Relaxed structures from a DFT study of an O vacancy near the interface of amorphous Al2O3 on β-Ga2O3(-201)

They can include metastable forms and reference structures, such as a clean host or a free molecule. Learned potentials proposed many of the starting structures, and made any amorphous part.

A reaction's end (Al48Ga60HO161, charge +1), relaxed in r2SCAN:
270
Lattice="10.5862 0 0 0.3246 10.5813 0 0 0 25.3893" pbc="T T T"
Al 0.459 9.927 0.038
Ga 5.959 8.682 0.136
Ga 3.669 6.655 0.218
Ga 7.826 0.142 0.439
Ga 9.873 2.25 0.361
Ga 1.681 4.229 0.454
O 3.371 4.852 0.816
O 5.439 6.941 0.786
O 7.6 9.07 1.037
O 0.978 2.665 1.095
O 0.392 5.511 1.082
O 4.753 9.948 1.108
O 9.588 0.467 1.188
O 3.873 1.907 1.241
O 6.198 4.016 1.164
O 8.382 6.134 1.167
O 6.647 1.433 1.267
O 2.603 7.689 1.284
O 10.485 8.488 1.313
O 1.844 10.424 1.316
O 8.806 3.385 1.411
Ga 6.452 5.883 2.021
Ga 4.336 3.761 2.087
Ga 2.075 1.596 2.237
Ga 1.037 7.18 2.247
Ga 8.688 8.018 2.19
Ga 3.208 9.269 2.17
Ga 5.064 0.789 2.421
Ga 7.267 2.897 2.488
Ga 9.38 4.943 2.483
Ga 10.842 10.106 2.637
O 4.936 5.306 3.128
O 2.762 3.208 3.164
O 7.118 7.356 3.157
O 3.316 0.381 3.301
O 5.503 2.521 3.336
O 9.895 6.712 3.263
O 7.666 4.635 3.361
O 2.072 6.028 3.432
O 4.285 8.185 3.421
O 1.491 8.827 3.409
O 0.629 1.071 3.494
O 9.257 9.441 3.458
O 6.454 10.252 3.51
O 8.325 1.762 3.601
O 10.521 3.926 3.574
Ga 3.784 6.493 3.956
Ga 5.987 8.531 4.014
Ga 10.009 2.26 4.148
Ga 1.66 4.354 4.071
Ga 7.793 0.097 4.155
Ga 9.764 6.88 5.132
Ga 3.202 0.519 5.155
Ga 5.385 2.646 5.192
Ga 7.568 4.767 5.208
Ga 1.391 8.951 5.248
O 4.902 0.958 5.723
O 9.271 5.207 5.734
O 0.857 7.278 5.749
O 7.08 3.082 5.756
O 3.074 9.433 5.758
O 4.232 3.842 5.936
O 1.5 4.487 5.937
O 6.418 5.963 5.942
O 3.673 6.606 5.867
O 8.619 8.054 5.948
O 5.871 8.71 5.899
O 7.695 0.258 5.996
O 2.072 1.715 5.962
O 9.878 2.388 5.998
O 10.803 10.165 5.979
Ga 4.863 5.382 6.932
Ga 4.11 8.35 6.939
Ga 0.514 1.133 6.975
Ga 8.117 2.026 7.009
Ga 2.69 3.252 6.965
Ga 10.3 4.142 6.983
Ga 1.911 6.232 6.955
Ga 7.064 7.488 6.95
Ga 9.244 9.587 6.978
Ga 6.266 10.48 6.97
O 9.33 0.774 8.002
O 6.562 1.44 8.008
O 0.931 2.897 7.989
O 8.746 3.568 8.018
O 3.121 5.023 7.982
O 0.364 5.656 8.012
O 5.293 7.123 7.971
O 2.542 7.776 7.966
O 7.475 9.227 7.988
O 4.73 9.887 7.983
O 1.547 0.07 8.22
O 3.731 2.197 8.208
O 5.9 4.327 8.209
O 8.091 6.429 8.219
O 10.277 8.53 8.225
Ga 3.251 0.507 8.744
Ga 5.417 2.648 8.772
Ga 7.588 4.761 8.791
Ga 9.789 6.851 8.78
Ga 1.393 8.963 8.763
Ga 9.219 0.906 9.849
Ga 0.808 3.038 9.837
Ga 3.007 5.151 9.842
Ga 5.2 7.248 9.829
Ga 7.377 9.362 9.842
O 0.321 1.359 10.422
O 2.502 3.475 10.405
O 4.69 5.591 10.441
O 6.882 7.692 10.432
O 9.059 9.812 10.434
O 3.137 0.637 10.611
O 8.064 2.107 10.627
O 5.316 2.776 10.641
O 10.238 4.23 10.624
O 4.039 8.435 10.613
O 1.274 9.095 10.633
O 6.213 10.572 10.591
O 7.488 4.893 10.665
O 1.854 6.336 10.658
O 9.686 6.996 10.655
Ga 1.375 0.278 11.617
Ga 6.502 1.527 11.615
Ga 3.552 2.412 11.63
Ga 8.685 3.652 11.635
Ga 2.483 7.872 11.635
Ga 4.674 9.984 11.59
Ga 5.725 4.527 11.698
Ga 0.283 5.759 11.651
Ga 7.914 6.636 11.693
Ga 10.108 8.738 11.664
O 2.017 1.804 12.64
O 2.909 9.606 12.646
O 4.748 1.167 12.674
O 6.957 3.291 12.729
O 4.149 3.953 12.656
O 9.145 5.414 12.738
O 6.354 6.066 12.709
O 8.558 8.169 12.691
O 10.734 10.283 12.666
O 7.523 0.451 12.837
O 9.725 2.582 12.843
O 0.71 7.535 12.773
O 5.715 8.933 12.846
O 1.308 4.688 12.861
O 3.479 6.864 12.953
Ga 9.214 0.906 13.342
Ga 0.843 2.998 13.363
Ga 2.992 5.155 13.43
Ga 5.188 7.282 13.434
Ga 7.401 9.359 13.431
Al 2.868 9.704 14.4
Al 4.688 1.207 14.455
Al 6.929 3.356 14.527
Al 9.181 5.474 14.534
Al 0.598 7.624 14.569
O 4.497 10.151 14.924
O 6.309 1.734 14.95
O 8.6 3.865 15.033
O 1.402 0.288 15.093
O 0.203 5.975 15.105
O 9.102 0.927 15.212
O 0.774 2.892 15.216
O 5.692 4.511 15.163
O 2.909 5.073 15.248
O 2.175 8.256 15.154
O 3.588 2.331 15.31
O 8.024 6.64 15.254
O 5.375 7.385 15.301
O 7.355 9.489 15.314
O 10.016 8.753 15.408
Al 6.426 6.031 15.85
Al 10.761 10.357 15.936
Al 1.984 1.772 15.952
Al 7.197 0.698 16.142
Al 4.092 3.925 16.072
Al 9.692 2.793 16.189
Al 5.581 9.049 16.183
Al 8.469 8.107 16.305
Al 1.383 5.167 16.437
O 5.601 0.144 17.04
Al 2.357 8.301 16.97
O 10.575 1.313 17.137
O 10.517 4.185 17.175
O 3.956 9.054 17.247
O 1.508 6.785 17.337
O 2.636 4.15 17.392
O 6.905 5.318 17.367
O 6.812 8.143 17.352
O 1.079 9.497 17.373
O 8.236 0.026 17.511
O 2.586 1.07 17.519
H 9.064 0.564 17.56
O 5.074 3.57 17.623
O 9.315 7.167 17.667
Al 4.067 0.15 17.914
Al 6.989 3.413 17.935
Al 1.065 0.443 18.266
Al 8.187 5.949 18.368
Al 3.789 4.138 18.699
Al 0.325 7.394 18.704
Al 10.202 4.104 18.905
O 8.451 4.264 18.947
Al 7.584 0.593 19.141
Al 6.606 8.257 19.131
O 6.542 2 19.152
O 10.695 5.739 19.558
O 2.074 7.916 19.595
O 4.343 0.455 19.658
O 4.134 5.572 19.657
O 7.486 6.814 19.731
O 4.896 8.345 19.7
O 0.435 2.865 19.849
O 7.454 9.615 19.836
O 1.108 0.172 19.932
O 10.267 8.587 19.901
O 9.064 0.701 19.992
O 3.45 2.954 19.975
Al 3.577 7.186 20.117
Al 5.139 2.126 20.302
Al 1.907 3.071 20.819
Al 4.401 9.719 20.798
Al 10.504 1.272 20.933
Al 1.206 9.101 20.851
Al 9.051 9.568 20.936
O 5.768 3.736 20.997
Al 0.304 5.809 21.316
Al 4.991 5.311 21.356
Al 7.968 6.486 21.415
O 1.641 4.65 21.677
O 9.221 5.225 21.838
O 4.061 6.874 21.797
O 2.891 9.428 21.75
O 1.557 1.813 21.947
O 10.593 10.217 21.935
O 5.383 1.478 21.969
O 0.888 7.324 21.988
O 8.643 8.015 21.954
O 6.38 6.248 22.074
O 5.514 9.322 22.096
O 9.489 2.203 22.261
O 8.127 10.54 22.352
Al 6.136 0.071 22.765
Al 5.588 3.146 22.785
O 4.266 4.422 22.791
Al 5.462 7.646 22.84
Al 8.879 3.729 22.917
Al 9.244 0.644 23.249
Al 2.62 4.749 23.188
O 7.18 3.7 23.503
Al 3.088 9.403 23.552
Al 1.722 1.708 23.68
Al 0.962 7.367 23.73
Al 8.609 8.279 23.709
O 6.897 7.959 23.999
O 3.043 0.523 24.094
O 2.04 3.392 24.158
O 2.166 6.127 24.216
O 9.854 7.03 24.245
O 4.244 8.148 24.188
O 1.512 8.947 24.256
O 0.227 1.017 24.366
O 5.26 2.409 24.415
O 9.749 4.142 24.416
O 9.405 9.717 24.419
O 6.178 10.492 24.513
O 8.252 1.663 24.686
Al 4.471 0.963 25.153
Al 6.809 2.87 25.162
Al 9.578 5.649 25.308

A reaction's end (Al48Ga60HO161, charge +1), relaxed in r2SCAN:
270
Lattice="10.5862 0 0 0.3246 10.5813 0 0 0 25.3893" pbc="T T T"
Al 0.47 9.916 0.032
Ga 5.979 8.664 0.128
Ga 3.689 6.643 0.225
Ga 9.886 2.241 0.347
Ga 7.836 0.128 0.423
Ga 1.697 4.223 0.439
O 3.385 4.842 0.823
O 5.457 6.928 0.792
O 7.611 9.062 1.041
O 0.992 2.659 1.084
O 0.406 5.502 1.072
O 4.771 9.941 1.104
O 9.598 0.456 1.179
O 3.889 1.9 1.237
O 6.21 4.005 1.158
O 8.395 6.121 1.162
O 6.659 1.421 1.261
O 2.617 7.68 1.284
O 10.495 8.479 1.311
O 1.856 10.417 1.315
O 8.818 3.373 1.405
Ga 6.466 5.87 2.025
Ga 4.348 3.749 2.087
Ga 2.085 1.591 2.229
Ga 1.046 7.175 2.244
Ga 8.699 8.011 2.187
Ga 3.22 9.265 2.165
Ga 5.075 0.782 2.419
Ga 7.277 2.887 2.479
Ga 9.389 4.935 2.476
Ga 10.85 10.103 2.63
O 4.946 5.298 3.134
O 2.771 3.198 3.167
O 7.13 7.348 3.163
O 3.323 0.376 3.298
O 5.511 2.516 3.333
O 9.9 6.707 3.259
O 7.671 4.629 3.354
O 2.077 6.023 3.431
O 4.292 8.181 3.42
O 1.496 8.823 3.408
O 0.637 1.067 3.492
O 9.268 9.436 3.46
O 6.461 10.249 3.513
O 8.331 1.758 3.601
O 10.526 3.921 3.572
Ga 3.789 6.488 3.953
Ga 5.994 8.527 4.012
Ga 10.016 2.255 4.148
Ga 1.666 4.349 4.067
Ga 7.801 0.093 4.154
Ga 9.753 6.888 5.126
Ga 3.193 0.528 5.15
Ga 5.378 2.654 5.187
Ga 7.559 4.775 5.2
Ga 1.381 8.96 5.245
O 4.891 0.968 5.724
O 9.261 5.216 5.731
O 0.844 7.288 5.748
O 7.072 3.091 5.756
O 3.062 9.444 5.76
O 4.223 3.847 5.937
O 1.491 4.492 5.935
O 6.409 5.969 5.941
O 3.663 6.612 5.864
O 8.609 8.063 5.948
O 5.861 8.718 5.898
O 7.688 0.268 5.997
O 2.063 1.721 5.967
O 9.872 2.395 5.998
O 10.795 10.173 5.985
Ga 4.85 5.391 6.931
Ga 1.899 6.241 6.948
Ga 7.051 7.499 6.948
Ga 4.098 8.361 6.934
Ga 0.505 1.142 6.982
Ga 8.107 2.034 7.006
Ga 2.68 3.259 6.967
Ga 10.291 4.15 6.977
Ga 9.233 9.598 6.98
Ga 6.254 10.492 6.967
O 9.317 0.788 8.008
O 6.551 1.45 8.015
O 0.919 2.909 7.994
O 8.735 3.576 8.019
O 3.104 5.032 7.98
O 0.351 5.663 8.01
O 5.274 7.135 7.966
O 2.528 7.786 7.965
O 7.459 9.242 7.985
O 4.718 9.898 7.99
O 1.534 0.083 8.235
O 3.716 2.206 8.217
O 5.883 4.336 8.211
O 8.077 6.441 8.216
O 10.265 8.542 8.227
Ga 3.239 0.517 8.758
Ga 5.403 2.657 8.778
Ga 7.574 4.772 8.78
Ga 9.777 6.861 8.774
Ga 1.381 8.972 8.768
Ga 0.789 3.06 9.841
Ga 2.969 5.176 9.837
Ga 5.152 7.285 9.82
Ga 7.339 9.392 9.835
Ga 9.193 0.927 9.855
O 0.287 1.394 10.44
O 2.48 3.501 10.417
O 4.654 5.621 10.428
O 6.84 7.718 10.413
O 9.021 9.835 10.43
O 5.858 0.015 10.613
O 3.111 0.669 10.629
O 5.292 2.797 10.65
O 10.215 4.245 10.638
O 9.658 7.009 10.648
O 3.991 8.467 10.61
O 1.238 9.12 10.637
O 8.043 2.123 10.658
O 7.465 4.907 10.655
O 1.817 6.363 10.651
Ga 1.341 0.307 11.631
Ga 6.473 1.544 11.637
Ga 8.662 3.675 11.638
Ga 2.441 7.899 11.647
Ga 4.629 10.009 11.609
Ga 3.521 2.437 11.655
Ga 5.685 4.558 11.666
Ga 0.259 5.784 11.653
Ga 7.877 6.66 11.654
Ga 10.076 8.768 11.659
O 10.684 10.33 12.649
O 4.725 1.203 12.712
O 1.973 1.838 12.657
O 6.908 3.332 12.73
O 4.131 3.978 12.675
O 9.104 5.446 12.737
O 6.324 6.087 12.686
O 8.521 8.185 12.659
O 2.861 9.638 12.663
O 0.674 7.569 12.778
O 5.666 8.945 12.826
O 7.499 0.488 12.877
O 9.65 2.669 12.947
O 1.275 4.712 12.866
O 3.442 6.869 12.936
Ga 9.2 0.946 13.382
Ga 0.809 3.032 13.404
Ga 2.956 5.173 13.447
Ga 5.148 7.289 13.42
Ga 7.358 9.368 13.391
Al 2.78 9.755 14.426
Al 4.647 1.238 14.505
Al 6.724 3.447 14.482
Al 9.125 5.683 14.495
Al 0.577 7.685 14.586
O 4.428 10.189 14.938
O 6.271 1.81 15.023
O 8.385 4.094 15.137
O 10.745 6.026 15.108
O 1.291 0.267 15.163
O 5.612 4.637 15.22
O 2.17 8.258 15.156
O 7.251 9.515 15.244
O 9.066 1.055 15.252
O 0.742 2.911 15.251
O 2.844 5.068 15.259
O 7.994 6.805 15.258
O 5.286 7.431 15.27
O 3.538 2.348 15.364
O 9.992 8.798 15.389
Al 1.91 1.723 16.014
H 8.056 4.404 16.048
Al 6.423 6.224 15.955
Al 7.248 0.628 16.094
Al 4.06 3.954 16.113
Al 5.518 9.072 16.131
Al 10.526 10.365 16.183
Al 9.765 2.669 16.324
Al 8.473 8.302 16.408
Al 1.374 5.178 16.451
O 5.631 0.102 17.045
Al 2.347 8.308 16.962
O 0.126 1.351 17.18
O 10.51 4.19 17.207
O 7.166 5.203 17.218
O 8.697 10.226 17.238
O 1.511 6.786 17.339
O 6.708 7.99 17.295
O 3.948 9.045 17.254
O 2.69 4.191 17.436
O 1.048 9.453 17.458
O 2.626 1.032 17.555
O 5.164 3.579 17.668
O 9.327 7.214 17.692
Al 4.101 0.121 17.933
Al 7.072 3.318 18.037
Al 1.114 0.402 18.317
Al 8.293 5.918 18.372
Al 3.855 4.106 18.736
Al 0.352 7.42 18.702
Al 7.807 0.444 18.858
Al 10.234 4.075 18.95
O 8.479 4.226 19.017
O 6.672 1.855 19.109
Al 6.612 8.204 19.1
O 10.687 5.737 19.555
O 2.105 7.873 19.626
O 4.401 0.417 19.668
O 4.2 5.552 19.667
O 7.474 6.742 19.697
O 4.919 8.314 19.706
O 7.552 9.55 19.7
O 9.159 0.634 19.907
O 0.492 2.834 19.854
O 10.312 8.56 19.933
O 1.194 0.135 19.978
O 3.513 2.908 19.987
Al 3.609 7.151 20.138
Al 5.254 2.042 20.269
Al 1.967 3.038 20.823
Al 4.431 9.689 20.807
Al 10.546 1.237 20.924
Al 1.243 9.066 20.88
Al 9.073 9.553 20.896
O 5.841 3.684 20.954
Al 5.049 5.266 21.34
Al 0.336 5.801 21.313
Al 7.995 6.453 21.389
O 1.682 4.638 21.657
O 9.255 5.204 21.834
O 4.098 6.828 21.815
O 2.934 9.391 21.775
O 8.653 7.988 21.925
O 10.619 10.202 21.937
O 5.432 1.44 21.962
O 1.588 1.798 21.96
O 0.919 7.306 22.004
O 6.419 6.21 22.072
O 5.567 9.281 22.082
O 9.507 2.176 22.235
O 8.159 10.509 22.316
O 4.299 4.363 22.747
Al 6.176 0.034 22.754
Al 5.625 3.098 22.761
Al 5.496 7.612 22.837
Al 8.904 3.703 22.902
Al 9.269 0.617 23.228
Al 2.664 4.735 23.169
O 7.204 3.677 23.488
Al 3.114 9.385 23.571
Al 1.749 1.696 23.688
Al 0.991 7.345 23.744
Al 8.636 8.256 23.682
O 6.928 7.931 23.998
O 3.067 0.507 24.104
O 2.071 3.386 24.15
O 2.206 6.107 24.213
O 9.877 7.009 24.238
O 4.28 8.135 24.194
O 1.535 8.928 24.267
O 0.246 1.003 24.361
O 5.283 2.388 24.404
O 9.766 4.117 24.411
O 9.42 9.697 24.407
O 6.21 10.47 24.505
O 8.267 1.645 24.673
Al 4.499 0.947 25.152
Al 6.827 2.86 25.151
Al 9.589 5.63 25.3

A reaction's end (Al48Ga60HO161, charge +1), relaxed in r2SCAN:
270
Lattice="10.5862 0 0 0.3246 10.5813 0 0 0 25.3893" pbc="T T T"
Al 0.481 9.933 0.032
Ga 5.979 8.678 0.099
Ga 3.697 6.66 0.227
Ga 7.854 0.141 0.435
Ga 9.898 2.257 0.357
Ga 1.729 4.243 0.406
O 3.412 4.854 0.814
O 5.466 6.941 0.773
O 1.021 2.676 1.046
O 7.617 9.065 1.011
O 0.439 5.52 1.05
O 4.777 9.957 1.091
O 9.611 0.472 1.181
O 6.213 4.019 1.186
O 8.41 6.129 1.165
O 6.672 1.432 1.278
O 3.884 1.901 1.265
O 2.62 7.695 1.277
O 10.501 8.492 1.31
O 1.864 10.429 1.313
O 8.799 3.378 1.399
Ga 6.458 5.885 2.032
Ga 4.346 3.763 2.109
Ga 2.087 1.606 2.234
Ga 1.052 7.18 2.245
Ga 8.701 8.02 2.185
Ga 3.219 9.273 2.179
Ga 5.074 0.792 2.45
Ga 7.279 2.895 2.525
Ga 9.38 4.943 2.486
Ga 10.855 10.107 2.635
O 4.945 5.312 3.138
O 2.769 3.211 3.17
O 7.13 7.358 3.151
O 3.326 0.372 3.308
O 9.906 6.708 3.259
O 5.513 2.52 3.354
O 7.676 4.633 3.374
O 2.084 6.027 3.427
O 4.301 8.181 3.414
O 1.501 8.829 3.411
O 0.64 1.08 3.481
O 9.266 9.443 3.45
O 6.472 10.243 3.508
O 8.344 1.753 3.61
O 10.531 3.917 3.555
Ga 3.789 6.495 3.973
Ga 5.997 8.527 4.026
Ga 1.663 4.359 4.077
Ga 7.806 0.09 4.171
Ga 10.025 2.259 4.167
Ga 9.759 6.877 5.137
Ga 3.196 0.514 5.169
Ga 5.381 2.642 5.218
Ga 7.565 4.764 5.228
Ga 1.385 8.948 5.257
O 4.901 0.947 5.723
O 9.275 5.199 5.73
O 0.855 7.271 5.743
O 7.083 3.072 5.759
O 3.072 9.422 5.757
O 4.224 3.838 5.95
O 1.495 4.482 5.94
O 3.669 6.6 5.875
O 5.865 8.702 5.906
O 7.69 0.252 6.008
O 2.063 1.71 5.971
O 9.877 2.385 6.009
O 6.409 5.957 5.953
O 8.609 8.05 5.951
O 10.794 10.163 5.984
Ga 0.507 1.128 6.999
Ga 8.108 2.019 7.028
Ga 2.681 3.247 6.985
Ga 10.293 4.137 6.998
Ga 4.853 5.376 6.957
Ga 1.901 6.226 6.965
Ga 7.055 7.482 6.968
Ga 4.1 8.344 6.953
Ga 9.236 9.581 6.995
Ga 6.256 10.475 6.985
O 9.318 0.768 8.016
O 6.547 1.436 8.02
O 0.921 2.894 8.004
O 8.734 3.565 8.026
O 3.106 5.016 7.996
O 0.352 5.652 8.014
O 5.278 7.116 7.985
O 2.527 7.772 7.965
O 7.459 9.22 7.998
O 4.718 9.883 7.991
O 1.544 0.057 8.228
O 3.725 2.184 8.217
O 5.892 4.312 8.221
O 8.083 6.415 8.224
O 10.269 8.516 8.228
Ga 3.242 0.499 8.773
Ga 5.404 2.639 8.804
Ga 7.576 4.752 8.815
Ga 9.778 6.84 8.798
Ga 1.383 8.953 8.779
Ga 9.187 0.9 9.872
Ga 0.785 3.035 9.862
Ga 2.975 5.142 9.865
Ga 5.163 7.242 9.852
Ga 7.337 9.353 9.857
O 0.297 1.35 10.421
O 2.484 3.461 10.42
O 4.665 5.577 10.449
O 6.852 7.676 10.437
O 9.024 9.799 10.433
O 3.118 0.635 10.636
O 10.208 4.224 10.643
O 3.993 8.432 10.616
O 1.244 9.084 10.639
O 6.179 10.558 10.629
O 8.029 2.098 10.651
O 5.287 2.765 10.67
O 7.462 4.877 10.685
O 1.817 6.331 10.664
O 9.657 6.975 10.665
Ga 1.34 0.272 11.632
Ga 4.625 9.972 11.627
Ga 6.468 1.519 11.658
Ga 3.524 2.404 11.676
Ga 8.658 3.642 11.669
Ga 5.687 4.516 11.724
Ga 0.252 5.754 11.685
Ga 7.881 6.61 11.707
Ga 2.445 7.863 11.661
Ga 10.078 8.723 11.663
O 10.69 10.275 12.644
O 4.732 1.169 12.739
O 1.977 1.797 12.654
O 4.117 3.949 12.688
O 6.318 6.052 12.722
O 8.527 8.144 12.68
O 2.86 9.606 12.665
O 6.915 3.278 12.764
O 9.104 5.397 12.782
O 0.67 7.529 12.783
O 5.654 8.895 12.845
O 7.494 0.441 12.868
O 9.698 2.573 12.859
O 1.285 4.679 12.868
O 3.444 6.842 12.958
Ga 9.202 0.891 13.364
Ga 0.813 2.996 13.389
Ga 7.348 9.327 13.372
Ga 2.954 5.147 13.472
Ga 5.145 7.248 13.473
Al 2.76 9.743 14.43
Al 4.656 1.201 14.539
Al 6.877 3.364 14.56
Al 9.121 5.472 14.597
Al 0.533 7.648 14.59
O 4.423 10.139 14.943
O 1.267 0.264 15.145
O 6.301 1.745 15.077
O 8.527 3.86 15.106
O 10.746 5.983 15.118
O 9.022 0.969 15.206
O 0.733 2.944 15.227
O 5.662 4.504 15.25
O 2.128 8.249 15.156
O 7.254 9.417 15.234
O 2.877 5.065 15.287
O 5.307 7.339 15.328
O 3.514 2.304 15.364
O 7.98 6.619 15.364
O 9.949 8.758 15.411
Al 7.239 0.501 16.038
Al 1.843 1.73 16.023
Al 6.383 6.032 15.973
Al 4.032 3.89 16.115
Al 9.687 2.79 16.226
Al 5.509 9.004 16.163
Al 10.482 10.377 16.171
Al 1.332 5.169 16.448
Al 8.432 8.201 16.374
O 5.609 0.077 17.023
Al 2.304 8.312 16.956
O 0.118 1.397 17.12
H 8.249 2.405 17.117
O 10.441 4.227 17.199
O 6.744 8.091 17.34
O 3.919 9.023 17.262
O 8.673 10.32 17.266
O 2.547 4.116 17.42
O 1.486 6.789 17.353
O 2.598 1.019 17.547
O 6.812 5.333 17.538
O 1.002 9.467 17.452
O 4.996 3.558 17.689
O 9.306 7.213 17.695
Al 4.073 0.115 17.893
Al 1.065 0.432 18.287
Al 8.21 5.995 18.377
Al 6.693 3.719 18.587
Al 3.694 4.127 18.727
Al 0.318 7.45 18.698
Al 7.779 0.508 18.85
Al 10.186 4.129 18.931
O 6.635 1.898 19.031
O 8.438 4.324 19.048
Al 6.606 8.284 19.112
O 4.375 0.449 19.647
O 4.003 5.617 19.6
O 10.687 5.771 19.565
O 2.055 7.964 19.611
O 7.491 6.854 19.738
O 4.895 8.344 19.711
O 7.508 9.64 19.74
O 9.117 0.696 19.917
O 0.424 2.892 19.873
O 10.265 8.604 19.93
O 1.145 0.195 19.959
O 3.446 2.927 20.01
Al 3.535 7.218 20.118
Al 5.181 2.079 20.16
O 5.857 3.912 20.278
Al 1.904 3.063 20.829
Al 4.395 9.718 20.779
Al 10.504 1.286 20.912
Al 1.199 9.131 20.854
Al 9.039 9.609 20.894
Al 5.06 5.322 21.151
Al 0.327 5.825 21.311
Al 8.003 6.509 21.401
O 1.673 4.666 21.658
O 4.094 6.838 21.777
O 2.909 9.424 21.757
O 5.505 1.634 21.901
O 9.242 5.243 21.855
O 8.65 8.04 21.947
O 10.595 10.245 21.932
O 1.55 1.822 21.965
O 6.402 6.21 22.028
O 0.916 7.326 21.999
O 5.533 9.366 22.071
O 9.484 2.215 22.246
O 8.144 10.568 22.323
O 4.355 4.304 22.518
Al 6.162 0.119 22.72
Al 5.489 7.644 22.799
Al 5.583 3.097 22.936
Al 8.895 3.739 22.909
Al 2.734 4.77 23.097
Al 9.266 0.65 23.23
O 7.175 3.694 23.483
Al 3.114 9.414 23.55
Al 1.751 1.731 23.686
Al 1.013 7.359 23.733
Al 8.641 8.283 23.697
O 6.92 7.947 23.969
O 3.071 0.537 24.093
O 2.16 3.422 24.112
O 2.27 6.126 24.172
O 9.895 7.035 24.243
O 4.287 8.166 24.166
O 1.542 8.948 24.261
O 0.249 1.034 24.362
O 9.758 4.14 24.415
O 9.424 9.729 24.408
O 5.268 2.41 24.502
O 6.195 10.514 24.471
O 8.266 1.67 24.685
Al 4.482 0.922 25.196
Al 6.859 2.854 25.233
Al 9.61 5.656 25.305
